Relaxed point defects in YAl7N8 (Cm)

Each is one defect in a periodic cell, named by the atoms that it adds and removes. Nearby atoms may have rearranged, and its site needn't be the most stable one. Unless it was free, the lattice is the bulk crystal's, which may come from another functional.

One Y vacancy (Al42N48Y5, net moment 3 μB), relaxed in r2SCAN:
95
Lattice="-10.1832 0 -0.0034 15.2748 9.5655 0.005 -0.0933 0 -11.1156" pbc="T T T"
N -8.181 0 -11.051
N -3.004 3.148 -11.058
Al -0.083 3.123 -11.054
Y 4.975 3.193 -11.076
N 2.088 6.418 -11.057
Al 5.008 6.442 -11.053
Y 10.066 6.373 -11.075
Al -5.265 0 -11.014
N -3.3 0 -11.04
N 1.895 3.213 -11.044
N 6.987 6.352 -11.042
Al -2.577 1.535 -10.133
N -0.684 1.629 -10.067
Al 2.386 1.582 -10.083
Al -2.597 4.732 -10.094
Al 2.495 4.834 -10.092
N 4.408 7.936 -10.066
Al 7.477 7.983 -10.082
Al 12.698 8.03 -10.128
N -5.906 1.457 -10.032
N -0.72 4.586 -10.044
N 4.371 4.979 -10.042
N 9.368 8.109 -10.027
N -3.259 1.549 -8.291
Al -5.197 1.555 -8.31
Al -0.065 1.553 -8.309
Al -0.08 4.716 -8.306
N 1.845 4.76 -8.265
Al 5.012 4.849 -8.304
N 6.937 4.805 -8.263
Al 5.027 8.012 -8.307
Al 10.078 8.011 -8.305
N 12.015 8.016 -8.286
N 1.836 1.622 -8.236
N 6.928 7.944 -8.234
N -0.81 3.133 -7.6
N 4.281 6.432 -7.599
N -5.901 0 -7.547
Al -7.77 0 -7.374
Al -2.542 0 -7.355
Al -2.688 3.165 -7.411
Al 2.556 3.195 -7.356
N 4.487 3.204 -7.366
Al 2.404 6.4 -7.41
Al 7.647 6.371 -7.354
N 9.578 6.362 -7.364
N -0.611 0 -7.302
Y -0.089 3.137 -5.554
Y 5.002 6.428 -5.553
N -8.249 0 -5.464
Y -5.149 0 -5.538
N -2.956 0 -5.495
N -3.136 3.172 -5.488
N 2.11 3.194 -5.504
Al 5.037 3.197 -5.462
Al -0.055 6.369 -5.464
N 1.955 6.394 -5.486
N 7.202 6.372 -5.503
Al -0.066 0 -5.393
Al -2.562 1.563 -4.493
Al 2.534 1.622 -4.516
N -5.773 1.74 -4.463
N 4.421 4.668 -4.482
Al -2.557 4.797 -4.536
Al 2.535 4.769 -4.534
N -0.671 4.898 -4.484
N 9.501 7.825 -4.458
Al 7.626 7.943 -4.515
Al 12.712 8.002 -4.488
N -0.685 1.443 -4.365
N 4.406 8.123 -4.363
Al -5.148 1.621 -2.715
N -3.213 1.603 -2.677
N 1.897 1.584 -2.693
N 6.99 4.745 -2.703
Al -0.028 4.815 -2.738
N 1.898 4.821 -2.705
Al 5.063 4.75 -2.737
Al 10.127 7.944 -2.71
N 6.988 7.982 -2.691
N 12.062 7.962 -2.672
Al -0.004 1.576 -2.627
Al 5.087 7.99 -2.625
N 4.345 3.199 -1.984
N 9.437 6.367 -1.982
N -0.734 0 -1.889
Al -7.669 0 -1.787
N -5.718 0 -1.783
Al -2.639 0 -1.752
Al -2.486 3.179 -1.794
N -0.559 3.204 -1.794
Al 2.475 3.202 -1.822
Al 2.606 6.387 -1.792
N 4.532 6.361 -1.793
Al 7.567 6.363 -1.82

One Al vacancy (Al41N48Y6, net moment 1 μB), relaxed in r2SCAN:
95
Lattice="-10.1832 0 -0.0034 15.2748 9.5655 0.005 -0.0933 0 -11.1156" pbc="T T T"
N -2.802 0 -11.033
Y -5.3 2.725 -10.962
N 1.939 3.148 -11.031
N -3.107 3.173 -11.043
Al -0.084 3.286 -11.044
Al 5.008 6.279 -11.043
N 1.984 6.393 -11.042
N 7.031 6.418 -11.03
Y 9.975 6.84 -10.957
Al 2.243 1.465 -10.11
Al -2.529 1.616 -10.091
N 4.403 4.734 -10.132
Al -2.597 4.774 -10.134
N -0.688 4.831 -10.134
Al 2.495 4.791 -10.132
Al 2.562 7.95 -10.089
Al 7.335 8.1 -10.108
N -0.644 1.835 -10.023
N 4.447 7.731 -10.021
N -5.992 0.693 -9.817
N 9.283 8.873 -9.812
Al -0.071 4.78 -8.372
Al 5.02 4.785 -8.371
N -3.237 1.566 -8.27
Al -0.081 1.649 -8.284
N 1.852 4.742 -8.301
N 6.944 4.823 -8.299
Al 5.01 7.916 -8.282
N 12.038 7.999 -8.265
N 1.851 1.594 -8.238
N 6.943 7.971 -8.236
Al -5.127 1.452 -8.124
Al 10.148 8.114 -8.119
N -0.807 3.241 -7.594
N 4.285 6.325 -7.592
N -0.606 0 -7.376
Al -2.674 3.217 -7.404
Al 2.566 3.19 -7.386
N 4.494 3.157 -7.429
Al 2.418 6.349 -7.403
Al 7.657 6.376 -7.385
N 9.586 6.408 -7.427
Al -7.755 0 -7.296
N -5.857 0 -7.267
Al -2.523 0 -7.346
Y -0.047 3.217 -5.573
Y 5.045 6.348 -5.571
N -2.941 0 -5.507
N -3.152 3.204 -5.505
N 2.141 3.213 -5.544
Al 5.036 3.221 -5.465
Al -0.056 6.345 -5.467
N 1.94 6.362 -5.503
N 7.233 6.352 -5.542
N -8.266 0 -5.445
Al -0.073 0 -5.449
Y -5.121 0 -5.263
N -0.676 1.49 -4.504
Al -2.538 1.593 -4.533
Al 2.528 1.647 -4.529
N -5.802 1.845 -4.469
Al -2.545 4.802 -4.519
Al 2.546 4.763 -4.518
N 9.472 7.72 -4.464
Al 7.619 7.919 -4.527
Al 2.554 7.973 -4.532
N 4.416 8.075 -4.503
N 4.422 4.663 -4.422
N -0.67 4.903 -4.424
Al -0.037 1.585 -2.756
Al 5.055 7.981 -2.754
Al -5.149 1.633 -2.741
N -3.211 1.628 -2.721
N 1.871 1.616 -2.729
Al 5.067 4.741 -2.664
Al -0.025 4.824 -2.665
N 1.906 4.798 -2.688
N 6.998 4.768 -2.686
N 6.962 7.949 -2.728
Al 10.125 7.932 -2.736
N 12.064 7.938 -2.716
N -5.765 0 -2.132
N -0.751 0 -2.113
Al -7.606 0 -1.877
N 4.398 3.176 -1.859
N 9.489 6.39 -1.857
Al -2.638 0 -1.831
Al -2.527 3.183 -1.782
N -0.585 3.191 -1.78
Al 2.495 3.181 -1.824
Al 2.565 6.382 -1.78
N 4.506 6.375 -1.778
Al 7.586 6.384 -1.822
N -8.215 0 -0.058
Y -0.249 0 -0.041
